Relaxed structures from a DFT study of O on Te's site at the perfect screw dislocation in CdTe (F-43m)

They can include metastable forms and reference structures, such as a clean host or a free molecule. Learned potentials proposed many of the starting structures, and made any amorphous part.

The defect in the perfect supercell (Cd288OTe287), relaxed in r2SCAN:
576
Lattice="24.0947 -22.7167 0 24.0947 22.7167 0 0 0 18.5481" pbc="T T T"
Te 24.083 -19.891 -0.001
Cd 26.762 -18.939 -0.001
Te 18.743 -16.108 -0.001
Te 26.774 -16.097 0
Cd 21.418 -15.153 0
Cd 29.451 -15.145 -0.001
Te 13.39 -12.315 0.003
Te 21.422 -12.311 0.001
Te 29.463 -12.303 -0.001
Cd 16.067 -11.363 0.002
Cd 24.099 -11.36 0.001
Te 16.068 -8.521 0.003
Te 24.103 -8.518 0.002
Cd 10.71 -7.577 0.003
Cd 18.745 -7.571 0.003
Cd 26.782 -7.572 0.002
Te 10.706 -4.736 0.003
Te 18.748 -4.73 0.003
Te 26.797 -4.732 0.004
Cd 5.337 -3.794 0.003
Cd 13.385 -3.786 0.003
Cd 21.428 -3.781 0.003
Cd 29.479 -3.791 0.007
Te 5.347 -0.952 0.001
Te 29.461 -0.951 0.002
Te 45.478 -0.963 -0.001
Te 13.386 -0.945 0.002
Te 21.42 -0.94 0.004
Cd 8.025 0 0.001
Cd 16.063 0.007 0.003
Cd 24.101 0 0.005
Te 8.032 2.842 0.001
Te 16.063 2.849 0.002
Te 24.098 2.84 0.004
Te 32.134 2.828 0.002
Cd 10.708 3.798 0
Cd 18.738 3.806 0.003
Cd 26.778 3.782 0.004
Cd 34.818 3.757 0.007
Te 10.714 6.641 0
Te 18.734 6.649 0.001
Te 26.775 6.622 0.005
Te 34.812 6.6 0.004
Cd 21.418 7.578 0.002
Cd 29.455 7.564 0.005
Cd 37.485 7.561 0.003
Te 13.387 10.449 -0.001
Te 21.415 10.418 0.002
Te 29.452 10.405 0.005
Cd 32.133 11.345 0.004
Cd 24.095 11.357 0.005
Te 24.088 14.196 0.002
Te 32.128 14.187 0.004
Cd 26.767 15.139 0.002
Cd 18.713 15.163 0.006
Te 26.749 17.98 0
Te 38.799 -4.719 2.164
Cd 22.756 -18.934 2.321
Te 22.761 -16.093 2.32
Te 30.787 -16.095 2.319
Cd 17.405 -15.156 2.317
Cd 25.438 -15.144 2.319
Te 17.407 -12.314 2.319
Te 25.444 -12.303 2.319
Te 33.467 -12.305 2.321
Cd 12.051 -11.366 2.322
Cd 20.083 -11.361 2.319
Cd 28.123 -11.355 2.317
Cd 36.139 -11.342 2.325
Te 12.05 -8.525 2.322
Te 20.086 -8.519 2.321
Te 28.131 -8.514 2.318
Te 36.151 -8.509 2.309
Cd 14.727 -7.574 2.322
Cd 22.764 -7.569 2.321
Cd 30.809 -7.566 2.316
Cd 38.833 -7.55 2.308
Te 6.682 -4.741 2.321
Te 14.727 -4.732 2.322
Te 22.771 -4.727 2.323
Te 30.878 -4.728 2.294
Cd 9.361 -3.791 2.321
Cd 17.407 -3.783 2.323
Cd 25.454 -3.788 2.324
Cd 33.586 -3.804 2.254
Cd 41.479 -3.809 2.308
Te 1.319 -0.956 2.314
Te 33.495 -0.969 2.298
Te 41.49 -0.96 2.309
Te 9.366 -0.949 2.319
Te 17.403 -0.941 2.322
Te 25.444 -0.947 2.323
Cd 36.199 -0.109 2.254
Cd 4 -0.011 2.318
Cd 12.044 0.004 2.32
Cd 20.081 0.01 2.323
Cd 28.124 -0.005 2.323
Cd 44.157 -0.005 2.325
Te 4.008 2.831 2.318
Te 12.047 2.845 2.318
Te 28.117 2.835 2.324
Te 36.169 2.752 2.295
Te 44.175 2.835 2.321
Te 20.076 2.852 2.322
Cd 6.686 3.781 2.319
Cd 14.723 3.802 2.318
Cd 22.759 3.789 2.324
Cd 30.798 3.774 2.323
Cd 38.821 3.764 2.316
Te 14.722 6.645 2.314
Te 22.755 6.629 2.323
Te 30.794 6.615 2.324
Te 38.824 6.605 2.318
Cd 9.369 7.572 2.321
Cd 17.387 7.631 2.304
Cd 25.436 7.569 2.324
Cd 33.476 7.552 2.325
Te 25.433 10.41 2.325
Te 33.471 10.394 2.324
Te 17.368 10.478 2.277
Cd 20.063 11.369 2.312
Cd 28.113 11.352 2.324
Te 20.06 14.21 2.311
Te 28.106 14.193 2.322
Cd 30.787 15.134 2.323
Cd 22.739 15.152 2.312
Te 22.681 17.991 2.277
Cd 25.373 18.92 2.304
Te 24.094 -19.88 4.64
Cd 26.772 -18.934 4.639
Te 18.747 -16.091 4.639
Te 26.773 -16.094 4.639
Cd 21.424 -15.142 4.638
Cd 29.45 -15.148 4.639
Te 13.392 -12.318 4.639
Te 21.426 -12.302 4.638
Te 29.451 -12.308 4.639
Cd 16.068 -11.363 4.638
Cd 24.104 -11.354 4.637
Cd 32.128 -11.363 4.639
Te 16.07 -8.521 4.639
Te 24.109 -8.513 4.638
Te 32.135 -8.524 4.638
Cd 10.708 -7.579 4.641
Cd 18.747 -7.569 4.64
Cd 26.789 -7.569 4.636
Cd 34.815 -7.588 4.631
Te 10.702 -4.738 4.641
Te 18.752 -4.728 4.641
Te 26.82 -4.729 4.632
Te 34.833 -4.747 4.625
Te 42.814 -4.729 4.634
Cd 5.327 -3.797 4.634
Cd 13.381 -3.788 4.64
Cd 21.433 -3.779 4.645
Cd 29.513 -3.798 4.615
Cd 37.51 -3.807 4.563
Te 5.343 -0.955 4.636
Te 29.478 -0.957 4.633
Te 37.505 -0.97 4.625
Te 13.383 -0.946 4.639
Te 21.422 -0.937 4.643
Te 45.507 -0.948 4.638
Cd 8.022 -0.008 4.638
Cd 16.06 0.007 4.639
Cd 24.105 0 4.644
Cd 32.161 -0.025 4.628
Cd 40.176 -0.005 4.631
Te 8.027 2.833 4.638
Te 16.059 2.849 4.637
Te 24.098 2.842 4.644
Te 32.148 2.816 4.633
Te 40.166 2.834 4.638
Cd 34.838 3.73 4.616
Cd 10.704 3.782 4.638
Cd 18.732 3.813 4.634
Cd 26.78 3.781 4.646
Cd 42.84 3.787 4.639
Te 10.706 6.622 4.639
Te 26.774 6.622 4.645
Te 34.82 6.579 4.632
Te 18.723 6.658 4.624
Cd 13.382 7.575 4.638
Cd 21.409 7.581 4.637
Cd 29.456 7.562 4.644
Cd 37.487 7.558 4.637
Te 13.383 10.414 4.638
Te 21.402 10.422 4.633
Te 29.45 10.403 4.644
Cd 32.133 11.341 4.646
Cd 16.056 11.374 4.632
Cd 24.084 11.363 4.636
Te 16.051 14.215 4.634
Te 24.078 14.204 4.633
Te 32.126 14.184 4.643
Cd 18.731 15.149 4.637
Cd 26.76 15.143 4.637
Te 26.736 17.984 4.624
Cd 21.399 18.929 4.632
Cd 24.089 22.714 4.639
Cd 22.758 -18.93 6.958
Te 22.759 -16.09 6.958
Te 30.787 -16.096 6.958
Cd 17.407 -15.145 6.958
Cd 25.437 -15.144 6.958
Te 17.41 -12.304 6.958
Te 25.438 -12.304 6.958
Te 33.466 -12.309 6.958
Cd 20.088 -11.354 6.958
Cd 28.115 -11.358 6.958
Te 12.05 -8.529 6.958
Te 20.091 -8.513 6.958
Te 28.122 -8.519 6.958
Te 36.144 -8.523 6.958
Cd 14.727 -7.575 6.958
Cd 22.77 -7.565 6.958
Cd 30.802 -7.578 6.958
Cd 38.813 -7.556 6.958
Te 6.668 -4.739 6.958
Te 14.726 -4.733 6.958
Te 22.789 -4.723 6.958
Te 30.823 -4.738 6.958
Te 38.799 -4.719 6.959
Cd 9.351 -3.795 6.958
Cd 17.405 -3.781 6.958
Cd 25.479 -3.79 6.958
Cd 33.506 -3.801 6.958
Cd 41.478 -3.787 6.958
Te 1.331 -0.951 6.958
Te 9.361 -0.954 6.958
Te 33.489 -0.963 6.958
Te 17.401 -0.939 6.958
Te 25.455 -0.948 6.958
Te 41.5 -0.948 6.958
Cd 4.01 -0.007 6.958
Cd 12.04 -0.005 6.958
Cd 20.077 0.019 6.958
Cd 28.139 -0.015 6.958
Cd 36.17 -0.033 6.958
Cd 44.175 -0.001 6.958
Te 4.014 2.834 6.958
Te 12.043 2.836 6.958
Te 28.129 2.827 6.958
Te 36.161 2.809 6.958
Te 44.176 2.839 6.958
Te 20.068 2.863 6.958
Cd 6.691 3.781 6.958
Cd 14.719 3.789 6.958
Cd 22.753 3.793 6.958
Cd 30.813 3.764 6.958
Cd 38.831 3.777 6.958
Te 14.72 6.63 6.958
Te 22.747 6.635 6.958
Te 30.801 6.606 6.958
Te 38.827 6.617 6.958
Cd 33.488 7.53 6.958
Cd 9.369 7.569 6.958
Cd 17.395 7.587 6.958
Cd 25.428 7.576 6.958
Te 17.388 10.429 6.958
Te 25.421 10.417 6.958
Te 33.475 10.377 6.958
Cd 36.146 11.346 6.958
Cd 12.048 11.356 6.958
Cd 20.07 11.364 6.958
Cd 28.103 11.355 6.958
Te 20.067 14.204 6.959
Te 28.098 14.197 6.958
Cd 22.746 15.147 6.958
Cd 30.781 15.136 6.958
Te 22.734 17.986 6.958
Cd 25.416 18.925 6.958
Te 24.094 -19.88 9.277
Cd 26.772 -18.934 9.277
Te 18.746 -16.091 9.277
Te 26.773 -16.094 9.277
Cd 21.424 -15.142 9.278
Cd 29.45 -15.148 9.278
Te 13.392 -12.318 9.277
Te 21.426 -12.302 9.278
Te 29.451 -12.308 9.277
Cd 16.068 -11.363 9.278
Cd 24.104 -11.354 9.279
Cd 32.128 -11.362 9.277
Te 16.07 -8.521 9.277
Te 24.109 -8.513 9.278
Te 32.134 -8.524 9.279
Cd 10.708 -7.579 9.275
Cd 18.747 -7.569 9.276
Cd 26.789 -7.569 9.28
Cd 34.815 -7.588 9.285
Te 10.702 -4.738 9.275
Te 18.752 -4.728 9.275
Te 26.82 -4.729 9.284
Te 34.833 -4.747 9.291
Te 42.813 -4.729 9.284
Cd 5.327 -3.797 9.283
Cd 13.381 -3.788 9.276
Cd 21.433 -3.779 9.271
Cd 29.513 -3.798 9.301
Te 5.343 -0.955 9.28
Te 29.477 -0.957 9.283
Te 37.504 -0.97 9.291
Te 13.383 -0.946 9.278
Te 21.422 -0.937 9.273
Te 45.507 -0.948 9.279
Cd 8.022 -0.008 9.278
Cd 16.06 0.007 9.277
Cd 24.105 0 9.273
Cd 32.161 -0.024 9.288
Cd 40.176 -0.005 9.285
Te 8.027 2.833 9.279
Te 16.059 2.849 9.28
Te 24.098 2.842 9.273
Te 32.147 2.816 9.283
Te 40.166 2.834 9.279
Cd 34.838 3.73 9.3
Cd 10.704 3.782 9.278
Cd 18.733 3.813 9.283
Cd 26.78 3.781 9.27
Cd 42.84 3.787 9.277
Te 10.707 6.622 9.277
Te 26.774 6.622 9.272
Te 34.82 6.579 9.284
Te 18.723 6.658 9.292
Cd 13.382 7.575 9.278
Cd 21.409 7.581 9.279
Cd 29.456 7.562 9.272
Cd 37.487 7.558 9.279
Te 13.383 10.414 9.279
Te 21.402 10.423 9.284
Te 29.45 10.403 9.272
Cd 32.133 11.341 9.271
Cd 16.056 11.374 9.284
Cd 24.084 11.363 9.281
Te 16.05 14.215 9.284
Te 24.078 14.204 9.284
Te 32.126 14.184 9.273
Cd 18.731 15.149 9.28
Cd 26.76 15.143 9.279
Te 26.736 17.984 9.293
Cd 21.399 18.929 9.284
Cd 24.089 22.714 9.278
Cd 37.51 -3.807 9.354
Cd 22.756 -18.934 11.596
Te 22.761 -16.093 11.597
Te 30.787 -16.095 11.597
Cd 17.404 -15.156 11.599
Cd 25.438 -15.144 11.597
Te 17.406 -12.314 11.597
Te 25.444 -12.303 11.597
Te 33.467 -12.305 11.596
Cd 12.051 -11.366 11.594
Cd 20.083 -11.361 11.597
Cd 28.123 -11.355 11.599
Cd 36.139 -11.343 11.591
Te 12.05 -8.525 11.594
Te 20.086 -8.519 11.595
Te 28.131 -8.514 11.598
Te 36.151 -8.509 11.607
Cd 14.727 -7.574 11.595
Cd 22.764 -7.569 11.595
Cd 30.809 -7.566 11.6
Cd 38.833 -7.55 11.61
Te 6.682 -4.741 11.596
Te 14.727 -4.732 11.594
Te 22.771 -4.727 11.593
Te 30.878 -4.728 11.621
Cd 9.361 -3.791 11.595
Cd 17.407 -3.783 11.593
Cd 25.454 -3.788 11.592
Cd 41.479 -3.809 11.61
Te 1.319 -0.956 11.602
Te 33.495 -0.969 11.618
Te 41.49 -0.96 11.607
Te 9.366 -0.949 11.597
Te 17.403 -0.941 11.595
Te 25.444 -0.947 11.593
Cd 4 -0.011 11.599
Cd 12.044 0.004 11.597
Cd 20.081 0.01 11.593
Cd 28.124 -0.005 11.593
Cd 44.157 -0.005 11.591
Te 4.008 2.831 11.599
Te 12.047 2.845 11.599
Te 28.117 2.835 11.592
Te 36.169 2.752 11.621
Te 44.174 2.835 11.596
Te 20.076 2.852 11.595
Cd 6.686 3.781 11.597
Cd 14.723 3.802 11.599
Cd 22.759 3.789 11.593
Cd 30.798 3.774 11.593
Cd 38.821 3.764 11.6
Te 14.722 6.645 11.602
Te 22.755 6.63 11.594
Te 30.794 6.615 11.592
Te 38.824 6.605 11.598
Cd 9.369 7.572 11.595
Cd 17.387 7.631 11.613
Cd 25.436 7.569 11.592
Cd 33.476 7.552 11.591
Te 25.433 10.41 11.592
Te 33.471 10.394 11.592
Te 17.368 10.479 11.64
Cd 20.063 11.369 11.604
Cd 28.113 11.352 11.592
Te 20.059 14.21 11.607
Te 28.106 14.193 11.594
Cd 30.787 15.134 11.594
Cd 22.739 15.152 11.604
Te 22.681 17.991 11.64
Cd 25.373 18.92 11.613
Cd 33.586 -3.804 11.662
Cd 36.199 -0.109 11.662
Te 38.799 -4.719 11.754
Te 24.083 -19.891 13.917
Cd 26.762 -18.939 13.917
Te 18.743 -16.108 13.917
Te 26.774 -16.097 13.916
Cd 21.418 -15.153 13.916
Cd 29.451 -15.145 13.917
Te 13.39 -12.315 13.913
Te 21.422 -12.312 13.915
Te 29.463 -12.303 13.917
Cd 16.067 -11.363 13.914
Cd 24.099 -11.36 13.915
Cd 32.141 -11.354 13.92
Te 16.068 -8.521 13.913
Te 24.103 -8.518 13.914
Te 32.149 -8.513 13.919
Cd 10.71 -7.577 13.913
Cd 18.745 -7.571 13.913
Cd 26.782 -7.572 13.914
Cd 34.817 -7.559 13.936
Te 10.706 -4.736 13.913
Te 18.748 -4.729 13.913
Te 26.797 -4.732 13.912
Cd 5.337 -3.794 13.914
Cd 13.385 -3.786 13.913
Cd 21.428 -3.781 13.913
Cd 29.479 -3.791 13.909
Te 5.347 -0.952 13.915
Te 29.461 -0.951 13.914
Te 45.478 -0.963 13.917
Te 13.386 -0.945 13.914
Te 21.42 -0.94 13.912
Cd 8.025 0 13.915
Cd 16.063 0.007 13.914
Cd 24.101 0 13.911
Cd 32.141 -0.012 13.927
Cd 40.149 -0.019 13.936
Cd 48.161 -0.015 13.919
Te 8.032 2.842 13.915
Te 16.063 2.849 13.915
Te 24.098 2.84 13.912
Te 32.134 2.828 13.914
Te 40.159 2.814 13.919
Cd 10.708 3.798 13.916
Cd 18.738 3.806 13.913
Cd 26.778 3.782 13.912
Cd 34.818 3.758 13.909
Cd 42.835 3.767 13.919
Te 10.714 6.641 13.917
Te 18.734 6.65 13.916
Te 26.775 6.623 13.912
Te 34.812 6.6 13.912
Cd 13.387 7.604 13.919
Cd 21.418 7.578 13.915
Cd 29.455 7.564 13.911
Cd 37.485 7.561 13.913
Te 13.388 10.449 13.917
Te 21.415 10.418 13.914
Te 29.452 10.405 13.912
Cd 32.133 11.345 13.912
Cd 24.095 11.357 13.912
Te 24.088 14.196 13.914
Te 32.128 14.187 13.913
Cd 26.767 15.139 13.915
Cd 18.712 15.163 13.911
Te 26.749 17.98 13.916
Te 34.975 -4.728 13.991
Te 42.677 -4.722 14.013
Te 37.533 -1.112 13.991
Cd 16.031 11.479 13.964
Te 16 14.342 14.013
Cd 21.293 18.918 13.964
Cd 37.751 -3.979 14.366
Cd 22.717 -18.972 16.232
Te 22.746 -16.124 16.232
Te 30.811 -16.072 16.232
Cd 17.405 -15.152 16.232
Cd 25.421 -15.161 16.232
Te 17.406 -12.311 16.232
Te 25.435 -12.317 16.232
Te 33.524 -12.248 16.232
Cd 12.051 -11.366 16.232
Cd 20.083 -11.36 16.232
Cd 28.112 -11.364 16.232
Cd 36.202 -11.243 16.232
Te 12.05 -8.525 16.232
Te 20.085 -8.519 16.232
Te 28.12 -8.523 16.232
Te 36.263 -8.381 16.232
Cd 14.727 -7.574 16.232
Cd 22.763 -7.569 16.232
Cd 30.798 -7.574 16.232
Cd 38.82 -7.012 16.234
Te 6.683 -4.739 16.232
Te 14.727 -4.732 16.232
Te 22.771 -4.728 16.232
Te 30.817 -4.735 16.232
O 38.82 -4.734 16.232
Cd 40.967 -3.975 16.234
Cd 9.363 -3.79 16.232
Cd 17.406 -3.783 16.232
Cd 25.454 -3.787 16.232
Cd 33.497 -3.813 16.233
Te 41.406 -1.108 16.232
Te 1.326 -0.953 16.232
Te 33.487 -0.965 16.232
Te 9.367 -0.948 16.232
Te 17.404 -0.941 16.232
Te 25.439 -0.947 16.232
Cd 44.084 -0.098 16.232
Cd 4.006 -0.002 16.232
Cd 12.045 0.004 16.232
Cd 20.081 0.01 16.232
Cd 28.119 -0.005 16.232
Cd 36.176 -0.025 16.233
Te 4.019 2.84 16.232
Te 12.048 2.846 16.232
Te 28.116 2.835 16.232
Te 36.153 2.809 16.232
Te 44.139 2.762 16.232
Te 20.076 2.852 16.232
Cd 6.697 3.801 16.232
Cd 14.724 3.801 16.232
Cd 22.759 3.787 16.232
Cd 30.796 3.778 16.232
Cd 38.823 3.773 16.232
Te 14.725 6.644 16.232
Te 22.758 6.628 16.232
Te 30.792 6.618 16.232
Te 38.823 6.613 16.232
Cd 9.392 7.621 16.232
Cd 17.396 7.608 16.232
Cd 25.437 7.57 16.232
Cd 33.475 7.551 16.232
Te 25.434 10.41 16.232
Te 33.471 10.394 16.232
Te 17.396 10.455 16.232
Cd 20.083 11.378 16.232
Cd 28.113 11.352 16.232
Te 20.06 14.211 16.232
Te 28.11 14.192 16.232
Cd 22.74 15.133 16.232
Cd 30.789 15.136 16.232
Te 22.716 17.975 16.232
Cd 25.399 18.924 16.232
Cd 37.752 -3.979 18.101
Cd 32.141 -11.354 18.545
Te 32.148 -8.513 18.545
Cd 34.817 -7.559 18.528
Te 34.975 -4.728 18.474
Te 42.678 -4.723 18.453
Te 37.532 -1.112 18.474
Cd 32.141 -0.012 18.537
Cd 40.149 -0.019 18.529
Cd 48.161 -0.015 18.545
Te 40.159 2.814 18.546
Cd 42.835 3.767 18.545
Cd 13.387 7.604 18.545
Cd 16.031 11.479 18.5
Te 16 14.342 18.453
Cd 21.293 18.918 18.5
